Relaxed structures from a DFT study of one Cu atom on free-standing graphene with a single C vacancy, at 2% biaxial tension

They can include metastable forms and reference structures, such as a clean host or a free molecule. Learned potentials proposed many of the starting structures, and made any amorphous part.

A slab (C71Cu, net moment 1 μB), relaxed in r2SCAN+rVV10:
72
Lattice="15.0231 0 0 -7.5115 13.0104 0 0 0 14" pbc="T T F"
C 5.032 -0.001 6.428
C 7.51 0.001 6.4
C 9.988 -0.001 6.413
C 5.016 1.445 6.436
C 7.51 1.445 6.405
C 10.005 1.445 6.423
C 6.26 2.17 6.415
C 8.76 2.169 6.408
C 3.759 3.623 6.433
C 6.26 3.615 6.412
C 8.761 3.615 6.408
C 11.262 3.623 6.424
C 5.008 4.338 6.413
C 7.51 4.337 6.408
C 10.012 4.338 6.408
C -2.517 4.36 6.417
C -0.001 4.364 6.436
C 2.514 4.36 6.422
C -2.508 5.795 6.399
C -0.001 5.8 6.402
C 2.506 5.795 6.399
C 5.006 5.783 6.403
C 7.51 5.781 6.41
C 10.015 5.783 6.403
C -1.254 6.514 6.396
C 1.251 6.514 6.395
C 3.755 6.505 6.397
C 6.258 6.503 6.409
C 8.762 6.503 6.411
C 11.266 6.505 6.399
C -3.748 7.942 6.403
C 3.746 7.942 6.395
C 6.253 7.943 6.426
C 8.768 7.943 6.43
C -1.25 7.953 6.393
C 1.248 7.953 6.389
C -4.995 8.652 6.424
C -2.498 8.669 6.399
C -0.001 8.674 6.391
C 2.496 8.669 6.391
C 4.993 8.652 6.414
C -2.491 10.111 6.409
C -0.001 10.116 6.392
C 2.488 10.111 6.397
C 4.975 10.085 6.447
C -3.734 10.829 6.445
C -1.246 10.839 6.4
C 1.243 10.838 6.392
C 3.732 10.829 6.428
C -1.241 12.284 6.405
C 1.238 12.284 6.396
C 3.709 12.277 6.445
C 12.502 1.455 6.543
C 3.756 2.17 6.469
C 11.264 2.17 6.454
C -1.267 3.659 6.452
C 1.265 3.659 6.457
C 7.51 8.672 6.46
C -4.977 10.085 6.462
C -3.712 12.277 6.465
C 2.519 1.455 6.56
C -1.267 2.227 6.568
C 1.264 2.228 6.577
C 7.51 10.1 6.551
C -6.217 10.801 6.578
C 6.215 10.801 6.565
C -4.952 12.993 6.583
C 4.949 12.993 6.562
C -0.002 1.638 6.743
C 6.093 12.192 6.733
C -6.095 12.191 6.751
Cu 15.017 0.001 7.611

A slab (C71Cu, net moment 1 μB), relaxed in r2SCAN+rVV10:
72
Lattice="15.0231 0 0 -7.5115 13.0104 0 0 0 14" pbc="T T F"
C 5.02 0.006 6.436
C 7.508 0.002 6.423
C 7.514 1.446 6.425
C 5.017 1.452 6.432
C 3.763 2.18 6.448
C 6.264 2.172 6.423
C 8.766 2.168 6.433
C 3.764 3.629 6.432
C 6.264 3.616 6.421
C 8.765 3.613 6.43
C 5.013 4.341 6.419
C 7.514 4.335 6.422
C 10.016 4.334 6.433
C -2.511 4.352 6.447
C 2.519 4.365 6.426
C -2.508 5.792 6.425
C -0.003 5.801 6.424
C 2.506 5.798 6.409
C 5.007 5.782 6.413
C 7.512 5.777 6.421
C 10.016 5.78 6.425
C -1.257 6.516 6.42
C 1.249 6.516 6.411
C 3.754 6.506 6.408
C 6.259 6.499 6.419
C 8.762 6.5 6.424
C 11.264 6.506 6.424
C -3.756 7.948 6.426
C 3.743 7.94 6.41
C 6.251 7.936 6.432
C 8.763 7.94 6.433
C -1.257 7.957 6.416
C 1.244 7.955 6.408
C 4.99 8.646 6.426
C -2.508 8.676 6.421
C -0.008 8.678 6.413
C 2.493 8.67 6.411
C 7.505 8.662 6.449
C 10.016 8.66 6.437
C -2.504 10.119 6.425
C -0.008 10.12 6.416
C 2.486 10.112 6.425
C -3.753 10.84 6.443
C -1.256 10.844 6.421
C 1.24 10.841 6.42
C -1.249 12.289 6.425
C 1.241 12.285 6.425
C 2.486 13.008 6.447
C 2.53 0.011 6.488
C 10.013 1.444 6.455
C 2.522 1.474 6.498
C 11.273 2.164 6.486
C -1.258 3.648 6.483
C 11.268 3.616 6.455
C 1.27 3.667 6.466
C 0.001 4.365 6.461
C -4.998 10.099 6.455
C 4.97 10.076 6.468
C 7.495 10.09 6.5
C 3.731 10.826 6.462
C 8.766 10.815 6.489
C -6.145 12.222 6.523
C -3.733 12.288 6.454
C 3.722 12.275 6.483
C 12.518 1.446 6.57
C -1.254 2.208 6.593
C 1.281 2.238 6.565
C 6.213 10.782 6.568
C 4.971 12.992 6.594
C 0.031 1.64 6.786
C 6.105 12.163 6.79
Cu -7.461 12.981 7.592
